Relaxed point defects in Rh2InAl (P4/mmm)

Each is one defect in a periodic cell, named by the atoms that it adds and removes. Nearby atoms may have rearranged, and its site needn't be the most stable one. Unless it was free, the lattice is the bulk crystal's, which may come from another functional.

One interstitial H atom (Al8HIn8Rh16), relaxed in r2SCAN with the lattice free:
33
Lattice="-5.9942 -5.9996 0 -11.9883 0 0 29.9708 0 -6.6673" pbc="T T T"
In 13.474 -4.503 -6.622
In 16.464 -4.503 -6.599
In 19.505 -4.503 -6.599
In 22.495 -4.503 -6.622
In 16.482 -1.481 -6.606
In 19.487 -1.481 -6.606
In 22.476 -1.527 -6.606
In 25.481 -1.527 -6.606
Rh 8.991 -2.998 -4.777
Rh 14.99 -2.998 -4.777
Rh 17.985 -3.003 -4.793
Rh 11.991 -0.004 -4.793
Rh 14.986 -0.01 -4.777
Rh 20.984 -0.01 -4.777
Rh 11.991 -5.994 -4.733
Rh 11.991 -3.013 -4.733
Al 1.575 -4.503 -3.329
Al 4.502 -4.503 -3.289
Al 7.491 -4.503 -3.289
Al 10.418 -4.503 -3.329
Al 1.511 -1.489 -3.297
Al 4.487 -1.518 -3.297
Al 7.505 -1.518 -3.297
Al 10.482 -1.489 -3.297
H 0.002 -4.503 -2.156
Rh -5.992 -5.993 -1.82
Rh -5.992 -3.014 -1.82
Rh -2.99 -3.003 -1.798
Rh 2.994 -3.003 -1.798
Rh 0.002 -2.907 -1.765
Rh 5.996 -0.1 -1.765
Rh -3 -0.005 -1.798
Rh 3.004 -0.005 -1.798
